Relaxed point defects in Ga4Sb3As (P-43m)

Each is one defect in a periodic cell, named by the atoms that it adds and removes. Nearby atoms may have rearranged, and its site needn't be the most stable one. Unless it was free, the lattice is the bulk crystal's, which may come from another functional.

One interstitial Mg atom (As12Ga48MgSb36, charge +1, atomic moments summing to 0.6 μB), relaxed in r2SCAN+rVV10:
97
Lattice="5.9928 11.9857 5.9928 5.9928 5.9928 -11.9857 -5.9928 11.9857 -5.9928" pbc="T T T"
Sb 0.008 14.982 -14.977
Ga 1.431 16.542 -13.414
Sb 3.002 8.981 -11.983
As 0.007 11.985 -11.987
Sb 2.997 14.983 -11.983
As -0.009 17.973 -11.979
Sb 3.009 20.977 -11.983
Ga 4.542 10.565 -10.559
Ga 1.438 13.432 -10.553
Ga -1.452 16.53 -10.543
Ga 4.553 16.5 -10.514
Ga 1.432 19.417 -10.55
Ga 4.569 22.549 -10.533
Sb 5.992 8.992 -8.993
Sb 2.991 11.987 -8.987
Sb -0.001 14.975 -8.993
Sb 5.999 14.953 -8.962
Sb 3.022 17.986 -9.009
Sb 6.001 20.969 -8.983
Sb 2.998 23.971 -8.986
Ga 1.479 16.532 -7.49
Ga 4.545 7.429 -7.431
Ga 1.444 10.537 -7.446
Ga -1.438 13.422 -7.442
Ga 4.512 13.447 -7.424
Ga 7.43 16.537 -7.432
Ga 4.555 19.427 -7.436
Ga 1.448 22.536 -7.432
Ga 7.441 22.533 -7.434
Ga 4.558 25.416 -7.439
Ga 7.329 10.661 -7.329
As 0.108 18.048 -6.095
As -0.002 5.992 -5.986
Sb -2.986 8.989 -5.99
Sb 2.993 8.982 -5.993
As 0.007 11.98 -6.002
Sb -3 14.985 -5.994
Sb 2.985 15 -5.984
Sb 8.969 14.954 -5.997
As 5.995 17.977 -5.989
Sb 3.022 20.994 -5.997
Sb 3.003 26.96 -5.998
As 5.893 12.054 -5.885
Ga -4.665 13.329 -4.667
Ga -1.336 16.654 -4.659
Ga 1.433 7.44 -4.557
Ga -1.426 10.549 -4.564
Ga 1.439 13.424 -4.565
Ga 1.484 19.449 -4.564
Ga 7.432 19.427 -4.552
Ga 4.499 10.539 -4.514
Ga 7.424 13.456 -4.51
Ga 4.555 16.543 -4.547
Ga 10.505 16.496 -4.541
Ga 4.564 22.543 -4.548
Sb 0.006 2.987 -2.994
Sb 2.997 5.994 -3.002
Sb 0.001 8.988 -2.994
Sb 6.004 9.006 -3.009
Sb -2.997 11.98 -2.998
Sb 2.976 11.992 -2.971
Mg -2.996 14.98 -2.998
Sb 0.005 14.983 -2.987
Sb 5.989 15 -2.971
Sb -2.999 17.967 -2.999
Sb 3 17.979 -2.996
Sb 8.986 17.978 -2.997
Sb -0.004 20.946 -3.018
Sb 5.992 20.968 -2.994
Sb 2.994 23.971 -3
Ga 1.426 4.573 -1.452
Ga -1.458 7.45 -1.457
Ga 4.562 7.454 -1.485
Ga 1.452 22.488 -1.483
Ga 1.472 10.506 -1.44
Ga 4.55 13.434 -1.44
Ga 7.439 16.549 -1.43
Ga 1.453 16.556 -1.426
Ga -1.433 19.416 -1.435
Ga 4.552 19.423 -1.442
Ga -1.332 13.324 -1.338
As -0.013 6.001 -0.012
Sb 3.025 8.961 0.005
As 5.997 11.985 0
Sb 3.003 14.977 0.007
As 0.015 17.987 0.014
As 0.079 11.892 0.08
Ga 1.429 7.435 1.425
Ga 4.556 10.545 1.436
Ga 7.439 13.435 1.434
Ga 4.553 16.541 1.447
Ga 1.466 13.436 1.464
Ga 1.457 19.437 1.451
Sb 2.997 11.964 2.996
Sb 2.998 17.972 2.998
Ga 4.529 13.431 4.525
As 5.915 11.879 5.914

One interstitial S atom (As6Ga24SSb18), loosely relaxed in r2SCAN+rVV10:
49
Lattice="-5.9928 -5.9928 5.9928 -5.9928 5.9928 5.9928 -5.9928 0 -11.9857" pbc="T T T"
Ga -10.526 -1.405 -7.431
Ga -7.423 1.428 -7.42
Sb -8.877 -2.868 -6.016
As -11.981 -0.001 -5.975
As -5.935 0.037 -6.003
Sb -9.002 2.993 -6.005
Ga -7.366 -1.358 -4.555
Ga -4.537 1.48 -4.557
Ga -13.43 -1.423 -4.529
Ga -10.535 1.449 -4.539
Ga -10.132 -4.14 -4.16
Sb -5.983 -2.986 -3.004
Sb -8.985 0.003 -2.991
Sb -3.008 0.006 -3.027
Sb -11.988 3.03 -3.026
Sb -6.009 2.999 -3.007
Sb -12.004 -2.911 -2.898
Sb -14.967 -0.01 -2.925
Ga -4.531 -1.472 -1.477
Ga -10.518 4.6 -1.483
Ga -10.529 -1.389 -1.377
Ga -7.434 1.445 -1.449
Ga -13.378 1.462 -1.412
As -5.994 -0.054 -0.064
Sb -8.955 -2.978 0.024
Sb -9.027 2.979 -0.028
As -11.972 0.029 0.055
S -16.698 -0.137 0.961
Ga -4.545 1.343 1.343
Ga -7.487 4.49 1.441
Ga -13.469 -1.398 1.459
Ga -7.417 -1.432 1.453
Ga -10.528 1.45 1.477
Sb -6.044 2.816 2.85
Sb -5.953 -2.978 2.995
Sb -8.992 -0.027 3.009
Sb -2.978 0.003 2.963
Sb -14.761 0.09 3.223
Ga -4.578 4.337 4.338
Ga -7.49 -4.469 4.47
Ga -10.545 -1.469 4.555
Ga -7.442 1.402 4.559
Ga -13.237 1.491 4.733
As -6.412 5.556 5.545
Sb -8.99 -2.998 6.014
Sb -9.121 2.845 5.967
As -11.942 -0.085 6.099
Ga -7.625 4.382 7.391
Ga -10.562 1.345 7.514

One interstitial S atom (As6Ga24SSb18, charge +2), loosely relaxed in r2SCAN+rVV10:
49
Lattice="-5.9928 -5.9928 5.9928 -5.9928 5.9928 5.9928 -5.9928 0 -11.9857" pbc="T T T"
Sb -8.985 -0.004 -8.984
Ga -7.405 1.496 -7.52
Ga -10.516 -1.385 -7.381
Sb -9.114 -3.376 -6.201
As -5.851 0.111 -6.123
As -12.009 -0.013 -5.964
Sb -8.971 2.982 -6.036
Ga -10.67 -4.78 -4.587
Ga -10.628 1.544 -4.62
Ga -7.429 -0.684 -4.501
S -8.002 -2.85 -4.018
Sb -11.907 -3.022 -3.086
Sb -3 0.025 -3.014
Sb -12.071 3.014 -3.03
Sb -9.123 0.313 -2.852
Ga -10.432 -1.53 -1.517
Ga -4.601 -1.361 -1.489
Ga -13.286 1.259 -1.542
Ga -10.515 4.463 -1.497
Ga -7.365 1.549 -1.344
Sb -8.852 -3.01 -0.041
As -11.934 -0.151 -0.044
As -6.008 -0.01 0.025
Sb -8.995 3.013 0.057
Ga -10.436 1.252 1.319
Ga -10.457 -4.473 1.405
Ga -13.425 -1.507 1.441
Ga -1.59 -1.506 1.399
Ga -4.547 1.419 1.446
Ga -7.356 -1.501 1.486
Ga -7.452 4.491 1.547
Sb -11.944 -3.006 2.988
Sb -14.958 -0.053 2.982
Sb -8.951 -0.097 3.013
Sb -5.992 2.925 3.014
Sb -5.918 -3.056 3.065
Sb -11.792 2.642 3.101
Ga -7.438 1.399 4.542
Ga -4.551 4.498 4.516
Ga -7.428 -4.597 4.569
Ga -10.513 -1.501 4.582
Ga -13.376 1.233 4.672
Sb -9.1 2.932 5.903
Sb -8.97 -3.06 5.998
As -6.089 5.829 5.953
As -11.961 -0.153 6.097
Ga -7.427 -1.505 7.411
Ga -10.545 1.383 7.437
Sb -8.982 -0.076 8.948

One interstitial S atom (As6Ga24SSb18, charge +1, atomic moments summing to 0.6 μB), loosely relaxed in r2SCAN+rVV10:
49
Lattice="-5.9928 -5.9928 5.9928 -5.9928 5.9928 5.9928 -5.9928 0 -11.9857" pbc="T T T"
Ga -10.536 -1.411 -7.415
Ga -7.378 1.382 -7.444
Sb -8.82 -2.839 -6.041
As -11.985 0 -5.972
As -5.906 0.035 -5.994
Sb -8.947 2.929 -6.014
Ga -13.429 -1.432 -4.542
Ga -7.341 -1.341 -4.54
Ga -10.53 1.437 -4.549
Ga -4.536 1.494 -4.545
Ga -10.121 -4.129 -4.249
Sb -5.982 -2.985 -2.997
Sb -14.964 0.002 -2.958
Sb -8.984 0.002 -2.994
Sb -3.029 0.008 -3.01
Sb -11.962 3.018 -3.025
Sb -6.006 2.998 -2.99
Sb -11.996 -2.946 -2.941
Ga -10.517 4.573 -1.455
Ga -4.552 -1.453 -1.442
Ga -10.528 -1.409 -1.401
Ga -7.439 1.444 -1.44
Ga -13.37 1.451 -1.433
Sb -8.965 -2.964 0.03
As -11.974 0.01 0.032
As -6.007 -0.024 -0.025
Sb -9.013 2.973 -0.005
S -16.539 -0.171 0.749
Ga -13.441 -1.434 1.439
Ga -4.557 1.39 1.401
Ga -7.415 -1.428 1.47
Ga -10.541 1.438 1.467
Ga -7.496 4.519 1.457
Sb -6.07 2.875 2.92
Sb -5.961 -2.984 3.013
Sb -9.001 -0.024 3.011
Sb -2.993 0.003 2.982
Sb -14.815 0.047 3.166
Ga -4.504 4.381 4.41
Ga -7.518 -4.457 4.48
Ga -10.559 -1.454 4.563
Ga -7.463 1.398 4.577
Ga -13.293 1.514 4.701
As -6.473 5.574 5.614
Sb -9.011 -2.985 6.026
Sb -9.135 2.848 5.98
As -11.99 -0.068 6.069
Ga -7.65 4.35 7.447
Ga -10.6 1.348 7.503

One interstitial Ni atom (As6Ga24NiSb18, charge +2, atomic moments summing to 1.6 μB), relaxed in r2SCAN+rVV10:
49
Lattice="-5.9928 -5.9928 5.9928 -5.9928 5.9928 5.9928 -5.9928 0 -11.9857" pbc="T T T"
Sb -8.984 -0.006 -8.978
Ga -7.452 1.429 -7.403
Ga -10.539 4.544 -7.437
Sb -9.012 -3.011 -5.979
As -5.987 -0.002 -5.996
Sb -8.997 3 -5.976
Ga -10.612 -4.59 -4.593
Ga -7.419 -1.425 -4.564
Ga -10.576 1.438 -4.57
Ga -4.562 1.438 -4.549
Sb -11.989 -3.008 -2.989
Ni -8.984 -3.025 -2.998
Sb -14.978 0.001 -2.98
Sb -8.99 0.004 -2.994
Sb -2.997 0 -3.013
Sb -11.987 3.001 -2.997
Ga -10.562 -1.416 -1.419
Ga -4.547 -1.408 -1.428
Ga -13.412 1.437 -1.44
Ga -7.398 1.438 -1.419
Ga -10.553 4.548 -1.435
Sb -8.966 -3.011 -0.018
As -11.993 0.002 0.013
As -5.971 0.013 0.015
Sb -8.98 2.999 -0.015
Ga -1.463 -1.457 1.448
Ga -13.419 -1.446 1.441
Ga -7.404 -1.419 1.439
Ga -10.522 1.433 1.419
Ga -7.435 4.54 1.445
Ga -4.538 1.455 1.463
Sb -11.981 -2.991 2.999
Sb -5.992 -3.007 2.998
Sb -14.981 0.029 2.998
Sb -8.989 -0.005 2.987
Sb -11.976 2.986 2.997
Sb -5.992 2.997 2.998
Ga -7.449 -4.543 4.546
Ga -10.516 -1.455 4.548
Ga -7.443 1.454 4.537
Ga -4.582 -1.414 4.556
Ga -13.351 1.399 4.596
Sb -8.976 -3.001 6.009
As -11.944 -0.036 6.021
As -6.015 0.012 5.986
Sb -9.001 2.992 5.979
As -6.029 5.959 5.969
Ga -7.434 -1.416 7.429
Ga -10.525 1.452 7.444

One interstitial Ni atom (As6Ga24NiSb18, charge +4, atomic moments summing to 1.6 μB), relaxed in r2SCAN+rVV10:
49
Lattice="-5.9928 -5.9928 5.9928 -5.9928 5.9928 5.9928 -5.9928 0 -11.9857" pbc="T T T"
Sb -8.992 -0.01 -8.971
Ga -7.444 1.428 -7.394
Sb -9.018 -3.026 -5.957
As -5.996 -0.014 -5.995
Sb -8.995 2.983 -5.978
Ga -10.623 -4.611 -4.598
Ga -10.587 1.438 -4.578
Ga -4.573 1.439 -4.57
Ga -7.43 -1.4 -4.548
Sb -11.984 -3.022 -2.997
Ni -8.992 -3.036 -2.991
Sb -14.973 0.009 -2.973
Sb -8.993 0.025 -2.994
Sb -2.993 0.007 -3.023
Sb -11.985 2.99 -2.994
Sb -5.988 2.98 -2.994
Ga -10.558 -1.392 -1.432
Ga -4.553 -1.38 -1.423
Ga -13.405 1.444 -1.419
Ga -7.399 1.441 -1.41
Ga -10.55 4.581 -1.432
Sb -8.963 -3.03 -0.041
As -11.986 -0.006 0.012
As -5.973 0.012 0.015
Sb -8.989 2.993 -0.01
Ga -13.415 -1.424 1.439
Ga -7.403 -1.405 1.423
Ga -1.462 -1.427 1.447
Ga -10.537 1.438 1.418
Ga -7.42 4.558 1.449
Ga -4.552 1.448 1.457
Sb -5.991 -3.021 2.988
Sb -14.977 0.03 2.998
Sb -8.986 -0.007 2.977
Sb -11.983 2.983 3.004
Sb -5.991 2.98 2.999
Ga -10.509 -1.438 4.545
Ga -7.439 1.454 4.54
Ga -7.428 -4.547 4.563
Ga -4.591 -1.405 4.576
Ga -13.335 1.382 4.605
Sb -8.976 -3.027 6.012
As -11.931 -0.053 6.02
As -6.023 0.008 5.98
Sb -8.996 2.983 5.977
As -6.025 5.94 5.963
Ga -7.434 -1.394 7.428
Ga -10.53 1.449 7.429
Ga -10.536 -1.439 10.535

One interstitial Ni atom (As6Ga24NiSb18, charge +3, atomic moments summing to 1 μB), relaxed in r2SCAN+rVV10:
49
Lattice="-5.9928 -5.9928 5.9928 -5.9928 5.9928 5.9928 -5.9928 0 -11.9857" pbc="T T T"
Sb -8.983 -0.003 -8.977
Ga -7.445 1.433 -7.404
Sb -9.02 -3.022 -5.966
As -5.988 -0.007 -5.997
Sb -8.993 2.994 -5.98
Ga -10.621 -4.606 -4.6
Ga -13.421 -1.402 -4.553
Ga -7.424 -1.404 -4.561
Ga -10.576 1.447 -4.575
Ga -4.566 1.441 -4.56
Sb -11.976 -3.019 -2.993
Ni -8.988 -3.028 -2.994
Sb -14.975 0.003 -2.978
Sb -8.99 0.017 -2.995
Sb -2.999 0.001 -3.015
Sb -11.99 2.993 -2.996
Ga -16.53 -1.442 -1.447
Ga -10.557 -1.395 -1.42
Ga -4.551 -1.394 -1.43
Ga -13.411 1.443 -1.43
Ga -7.398 1.446 -1.417
Ga -10.553 4.555 -1.436
Sb -8.96 -3.025 -0.03
As -11.993 -0.003 0.014
As -5.972 0.013 0.012
Sb -8.983 2.992 -0.012
Ga -13.419 -1.439 1.443
Ga -7.402 -1.403 1.437
Ga -1.468 -1.45 1.446
Ga -10.528 1.436 1.42
Ga -7.437 4.546 1.447
Ga -4.542 1.456 1.457
Sb -11.977 -2.999 2.999
Sb -5.991 -3.015 2.998
Sb -14.982 0.025 2.998
Sb -8.99 -0.004 2.986
Sb -11.988 2.978 3
Sb -5.991 2.985 2.999
Ga -7.446 -4.546 4.546
Ga -7.44 1.456 4.542
Ga -10.509 -1.449 4.551
Ga -4.584 -1.398 4.558
Ga -13.343 1.386 4.602
Sb -8.966 -3.012 6.013
As -11.938 -0.05 6.026
As -6.014 0.013 5.986
Sb -9.01 2.983 5.974
As -6.035 5.943 5.962
Ga -10.528 1.449 7.443

One interstitial Ni atom (As12Ga48NiSb36), relaxed in r2SCAN+rVV10:
97
Lattice="5.9928 11.9857 5.9928 5.9928 5.9928 -11.9857 -5.9928 11.9857 -5.9928" pbc="T T T"
Sb 3.027 17.96 -14.896
Ga 1.392 16.511 -13.434
Ga 4.569 19.443 -13.39
Sb 3.012 8.989 -11.982
As 0.009 11.989 -11.986
As 5.977 11.989 -11.98
Sb -2.99 14.982 -11.981
Sb 2.998 14.991 -11.995
As -0.01 17.973 -11.98
As 6.013 17.984 -11.961
Sb 3.001 20.982 -11.962
As 5.983 23.964 -11.987
Ga 4.572 10.526 -10.526
Ga 1.459 13.43 -10.544
Ga -1.443 16.535 -10.526
Ga 4.552 16.541 -10.544
Ga 1.44 19.422 -10.545
Ga 4.55 22.539 -10.528
Sb 3 5.997 -8.989
Sb 6.054 8.951 -9.014
Sb 2.994 11.963 -8.979
Sb 8.993 12 -8.982
Sb 0.021 14.978 -8.978
Sb 5.99 14.975 -8.989
Sb 2.998 17.975 -8.99
Sb 6.004 20.973 -8.986
Sb 2.989 23.972 -8.983
Sb 5.98 26.947 -9.01
Ga 4.567 7.448 -7.458
Ga 1.411 10.527 -7.453
Ga -1.454 13.442 -7.487
Ga 7.448 10.539 -7.444
Ga 4.545 13.425 -7.444
Ga 1.451 16.545 -7.424
Ga 7.433 16.536 -7.439
Ga 4.554 19.424 -7.448
Ga 10.535 19.416 -7.44
Ga 1.435 22.528 -7.444
Ga 7.442 22.53 -7.432
Ga 4.543 25.418 -7.437
As 0.006 5.987 -5.995
Sb 3.003 8.991 -6.01
As 0.039 12.008 -5.961
As 5.997 11.976 -6.001
Sb 3.02 14.99 -5.991
Sb 8.987 14.981 -5.989
Sb -2.967 15.063 -6.009
As 0.021 18.002 -5.99
As 6.001 17.983 -5.994
Sb 3.007 20.977 -6.007
Ni -2.183 12.679 -5.288
Ga 1.458 7.439 -4.565
Ga 4.548 10.546 -4.559
Ga -4.494 13.397 -4.594
Ga 7.433 13.429 -4.558
Ga 4.561 16.549 -4.552
Ga 10.534 16.543 -4.555
Ga 1.459 19.448 -4.554
Ga 7.445 19.434 -4.557
Ga 4.549 22.535 -4.567
Ga -1.448 10.494 -4.533
Ga 1.471 13.459 -4.535
Ga -1.417 16.579 -4.541
Sb 2.991 5.985 -2.986
Sb 0.023 8.982 -2.988
Sb 5.988 8.982 -3.002
Sb 3.008 11.984 -2.992
Sb -0.007 14.978 -2.996
Sb 6 14.979 -2.998
Sb 2.988 17.968 -3.002
Sb 0.013 20.976 -2.991
Sb 5.972 20.961 -3.007
Sb 2.987 23.963 -3.02
Ga 1.389 4.558 -1.472
Ga -1.449 7.445 -1.452
Ga 4.552 13.433 -1.451
Ga 4.54 19.407 -1.453
Ga 4.545 7.443 -1.446
Ga 1.447 10.559 -1.438
Ga 1.431 16.536 -1.448
Ga 7.443 16.538 -1.448
Ga -1.444 19.44 -1.443
Ga 1.453 22.537 -1.438
Sb 2.998 8.989 0.003
As 5.988 11.978 -0.007
Sb 3.004 14.985 -0.01
Sb 2.991 20.949 -0.004
Ga 1.44 7.442 1.437
Ga 4.553 10.542 1.444
Ga 1.463 13.444 1.447
Ga 7.434 13.425 1.421
Ga 4.549 16.54 1.437
Ga 1.438 19.408 1.429
Sb 2.997 11.976 2.997
Sb 5.982 14.957 2.982
Sb 2.996 17.973 2.996
As 5.989 11.976 5.989

One interstitial Ni atom (As12Ga48NiSb36, charge +1, atomic moments summing to 0.7 μB), relaxed in r2SCAN+rVV10:
97
Lattice="5.9928 11.9857 5.9928 5.9928 5.9928 -11.9857 -5.9928 11.9857 -5.9928" pbc="T T T"
Sb 3.023 17.979 -14.898
Ga 4.541 13.43 -13.434
Ga 1.4 16.48 -13.432
Ga 4.58 19.441 -13.383
Sb 3.007 8.987 -11.98
As 0.007 11.989 -11.986
As 5.986 11.993 -11.979
Sb -2.989 14.981 -11.986
Sb 3.004 14.983 -11.976
As 0.01 17.976 -11.993
As 6.016 17.982 -11.956
Sb 3.008 20.98 -11.956
As 5.992 23.961 -11.984
Ga 4.566 10.525 -10.539
Ga 1.447 13.416 -10.534
Ga -1.442 16.534 -10.546
Ga 4.559 16.538 -10.535
Ga 1.45 19.413 -10.54
Ga 4.561 22.534 -10.526
Sb 3.001 5.995 -8.991
Sb 6.049 8.971 -9.016
Sb 2.994 11.965 -8.975
Sb 8.996 11.997 -8.98
Sb 0.017 14.999 -8.979
Sb 5.994 14.971 -8.981
Sb 3.001 17.967 -8.983
Sb 0.004 20.964 -8.993
Sb 6.007 20.97 -8.979
Sb 2.999 23.965 -8.981
Sb 8.991 23.962 -8.985
Sb 5.978 26.946 -9.016
Ga 4.575 7.434 -7.466
Ga 1.422 10.505 -7.454
Ga -1.451 13.422 -7.509
Ga 7.46 10.537 -7.437
Ga 4.554 13.414 -7.439
Ga 1.459 16.54 -7.409
Ga 7.436 16.534 -7.434
Ga 4.556 19.417 -7.442
Ga 10.531 19.416 -7.44
Ga 1.441 22.525 -7.438
Ga 7.44 22.527 -7.428
Ga 4.545 25.412 -7.436
As 0.009 5.985 -5.991
Sb 3.014 8.985 -6.004
As 0.04 12.024 -5.969
As 6.003 11.97 -5.996
Sb 3.028 14.982 -5.985
Sb 8.987 14.973 -5.992
Sb -2.96 15.064 -5.985
As 0.03 18.004 -5.987
As 6 17.977 -5.99
As 11.976 17.965 -6
Sb 3.008 20.973 -6.005
Ni -2.161 12.727 -5.249
Ga 1.458 7.43 -4.563
Ga -1.449 10.481 -4.552
Ga 4.557 10.54 -4.555
Ga -4.519 13.368 -4.579
Ga 7.441 13.419 -4.554
Ga 10.528 16.535 -4.558
Ga 7.445 19.423 -4.558
Ga 4.552 22.527 -4.57
Ga 1.482 13.454 -4.524
Ga 4.568 16.541 -4.544
Ga -1.393 16.582 -4.524
Ga 1.468 19.44 -4.544
Sb 3.005 5.987 -2.99
Sb 0.021 8.994 -2.987
Sb 3.015 11.977 -2.988
Sb 0.01 14.98 -2.982
Sb 6.007 14.974 -2.994
Sb 2.999 17.966 -2.993
Sb 0.012 20.97 -2.991
Sb 5.974 20.96 -3.007
Sb 2.983 23.952 -3.023
Ga 1.394 4.555 -1.477
Ga 4.553 7.44 -1.442
Ga 1.452 10.56 -1.432
Ga 4.56 13.431 -1.446
Ga 1.449 16.536 -1.434
Ga 7.444 16.535 -1.448
Ga -1.436 19.429 -1.439
Ga 4.551 19.402 -1.45
Ga 1.446 22.527 -1.44
Sb 3.003 8.987 0.003
As 5.995 11.979 -0.005
Sb 3.012 14.979 0.003
Sb 2.987 20.946 -0.008
Ga 1.447 7.443 1.44
Ga 4.559 10.541 1.443
Ga 7.436 13.425 1.42
Ga 4.553 16.539 1.442
Ga 1.441 19.399 1.437
Ga 1.467 13.439 1.457
Sb 3.002 11.97 3.001
Sb 5.984 14.956 2.985

One interstitial Fe atom (As6FeGa24Sb18, charge +2, atomic moments summing to 3.7 μB), relaxed in r2SCAN+rVV10:
49
Lattice="-5.9928 -5.9928 5.9928 -5.9928 5.9928 5.9928 -5.9928 0 -11.9857" pbc="T T T"
Ga -7.462 1.436 -7.418
Sb -9.021 -3 -6.014
As -6.008 -0.003 -6.003
Sb -9.004 3.016 -5.998
Ga -10.623 -4.599 -4.628
Ga -4.587 1.436 -4.552
Ga -10.593 1.469 -4.593
Ga -7.457 -1.409 -4.547
Sb -12.005 -2.999 -3.01
Fe -9.015 -3.015 -2.995
Sb -3.012 0.014 -3.017
Sb -9.001 0.08 -3.005
Sb -12.003 3.02 -3.013
Ga -13.417 1.44 -1.467
Ga -10.55 -1.387 -1.45
Ga -4.557 -1.402 -1.437
Ga -7.404 1.471 -1.42
Ga -10.566 4.553 -1.446
Sb -8.982 -3.003 -0.007
As -12.006 0.005 -0.002
As -5.987 0.024 -0.001
Sb -8.994 3.019 -0.017
Ga -13.43 -1.446 1.434
Ga -7.421 -1.407 1.429
Ga -1.486 -1.442 1.438
Ga -10.533 1.438 1.403
Ga -4.555 1.467 1.445
Ga -7.455 4.551 1.45
Sb -11.986 -2.975 2.995
Sb -6.002 -2.987 2.983
Sb -14.994 0.019 2.986
Sb -8.999 0.01 2.976
Sb -3.007 0.014 2.991
Sb -11.975 2.993 2.992
Sb -6 3.009 2.988
Ga -7.46 -4.521 4.526
Ga -10.522 -1.438 4.539
Ga -4.588 -1.402 4.536
Ga -7.451 1.465 4.521
Ga -13.359 1.395 4.594
As -6.051 5.964 5.944
Sb -8.989 -2.99 5.996
As -11.956 -0.029 6.023
As -6.02 0.025 5.97
Sb -9.008 3.003 5.964
Ga -7.444 -1.407 7.411
Ga -10.536 1.47 7.433
Sb -8.995 0.011 8.986
Ga -10.544 -1.437 10.522

One interstitial Fe atom (As6FeGa24Sb18, charge +4, atomic moments summing to 3.7 μB), relaxed in r2SCAN+rVV10:
49
Lattice="-5.9928 -5.9928 5.9928 -5.9928 5.9928 5.9928 -5.9928 0 -11.9857" pbc="T T T"
Ga -7.469 1.444 -7.427
Sb -9.029 -3.003 -5.999
As -5.974 0.027 -6.035
Sb -9.009 2.996 -5.992
Ga -10.613 -4.609 -4.587
Ga -7.403 -1.364 -4.608
Ga -10.597 1.449 -4.591
Ga -4.574 1.446 -4.552
Sb -12.01 -2.998 -3.015
Fe -8.962 -2.953 -3.027
Sb -5.993 -2.994 -2.998
Sb -9.003 0.033 -3.006
Sb -3.007 0.008 -3.015
Sb -12.008 2.996 -3.015
Sb -6 2.995 -3
Ga -13.426 1.442 -1.458
Ga -10.589 -1.389 -1.413
Ga -4.56 -1.378 -1.42
Ga -7.411 1.452 -1.419
Ga -10.568 4.533 -1.444
Sb -8.971 -3.001 -0.007
As -12.017 0.019 0.01
As -5.983 0.032 0.008
Sb -8.992 2.997 -0.012
Ga -13.42 -1.454 1.422
Ga -7.405 -1.38 1.433
Ga -1.475 -1.43 1.435
Ga -10.536 1.441 1.414
Ga -7.451 4.569 1.432
Ga -4.555 1.472 1.45
Sb -6.009 -3.006 2.983
Sb -14.991 -0.02 2.986
Sb -9.007 0 2.981
Sb -3.006 0.001 2.994
Sb -6.004 3.006 2.984
Ga -7.454 -4.525 4.547
Ga -10.536 -1.437 4.54
Ga -4.611 -1.387 4.536
Ga -7.454 1.47 4.52
Ga -13.389 1.386 4.579
Sb -8.99 -2.996 6.002
As -11.954 -0.024 6.01
As -6.028 0.03 5.96
Sb -9.009 2.995 5.964
As -6.042 5.966 5.953
Ga -7.442 -1.38 7.401
Ga -10.546 1.468 7.424
Sb -9.002 0.005 8.988
Ga -10.55 -1.431 10.535

One interstitial Fe atom (As6FeGa24Sb18, atomic moments summing to 3.5 μB), relaxed in r2SCAN+rVV10:
49
Lattice="-5.9928 -5.9928 5.9928 -5.9928 5.9928 5.9928 -5.9928 0 -11.9857" pbc="T T T"
Sb -8.98 -0.009 -8.995
Ga -7.428 1.441 -7.444
Sb -9.015 -2.991 -6.013
As -5.986 0.023 -6.003
Sb -8.975 2.995 -5.991
Ga -10.575 -4.57 -4.577
Ga -13.407 -1.423 -4.554
Ga -7.443 -1.427 -4.574
Ga -10.549 1.449 -4.561
Ga -4.531 1.468 -4.587
Sb -11.976 -2.982 -2.988
Fe -8.977 -3.008 -2.985
Sb -6.027 -3 -2.964
Sb -14.971 -0.008 -2.983
Sb -8.994 0.018 -2.984
Sb -3.001 0.007 -3.016
Sb -11.989 3.002 -3
Ga -10.597 -1.375 -1.407
Ga -4.573 -1.407 -1.449
Ga -13.429 1.456 -1.438
Ga -7.419 1.459 -1.432
Ga -10.554 4.562 -1.44
Sb -8.959 -2.997 -0.068
As -5.98 0.026 0.008
As -12.017 0.055 0.049
Sb -9.005 2.996 0
Ga -7.427 -1.432 1.415
Ga -13.431 -1.432 1.455
Ga -10.555 1.464 1.473
Ga -4.536 1.452 1.454
Ga -7.448 4.509 1.472
Sb -11.969 -2.991 2.991
Sb -6.002 -3.004 2.989
Sb -14.974 0.017 3.016
Sb -8.991 -0.011 2.99
Sb -5.99 2.977 3.006
Ga -7.429 -4.576 4.543
Ga -4.577 -1.415 4.541
Ga -7.45 1.446 4.542
Ga -4.543 4.525 4.541
Ga -10.494 -1.485 4.561
Ga -13.329 1.333 4.625
Sb -8.948 -3.017 6.008
As -6.005 0.02 5.987
Sb -9.028 2.988 5.972
As -6.01 5.936 5.967
As -11.921 -0.101 6.066
Ga -7.463 4.516 7.415
Ga -10.528 1.43 7.455

One interstitial Fe atom (As6FeGa24Sb18, charge -2, atomic moments summing to 1.9 μB), loosely relaxed in r2SCAN+rVV10:
49
Lattice="-5.9928 -5.9928 5.9928 -5.9928 5.9928 5.9928 -5.9928 0 -11.9857" pbc="T T T"
Ga -7.438 1.354 -7.525
Sb -9.115 2.783 -6.122
Sb -8.944 -2.931 -6.024
As -6.002 -0.001 -6.011
Ga -10.54 -4.644 -4.603
Ga -10.62 1.338 -4.575
Ga -7.45 -1.386 -4.544
Ga -4.584 1.434 -4.549
Sb -11.991 -3.03 -3.054
Sb -3.022 -0.063 -3.066
Sb -12.002 3.005 -3.061
Sb -6.029 -3.002 -3.01
Sb -9.035 -0.01 -2.974
Sb -6.039 3.006 -3.019
Ga -13.549 1.405 -1.665
Ga -4.569 -1.456 -1.461
Ga -10.628 -1.452 -1.448
Ga -7.457 1.441 -1.447
Ga -10.586 4.487 -1.419
Ga -15.67 -0.636 -0.64
As -0.09 -0.005 -0.052
Sb -9.045 -2.98 0.012
As -6.035 -0.029 -0.015
As -12.018 0.083 -0.028
Sb -8.977 2.99 0.023
Fe -14.174 0.627 0.684
Ga -13.647 -1.627 1.382
Ga -7.474 -1.451 1.447
Ga -10.54 1.444 1.434
Ga -4.661 1.44 1.462
Ga -7.358 4.441 1.488
Sb -3.028 -0.07 2.918
Sb -6.013 -3.05 2.951
Sb -8.996 0.014 2.999
Sb -15.005 -0.028 3.128
Sb -5.782 3.12 3.115
Ga -7.358 1.489 4.43
Ga -7.502 -4.591 4.474
Ga -4.587 -1.473 4.508
Ga -10.576 -1.438 4.528
Ga -13.458 1.465 4.585
Sb -9.07 -3.083 5.914
As -6.058 -0.064 5.95
Sb -9 2.943 5.913
As -12.039 -0.016 5.973
Ga -7.48 -1.545 7.326
Ga -10.574 1.417 7.341
Ga -7.474 4.516 7.347
Sb -9.077 -0.116 8.804
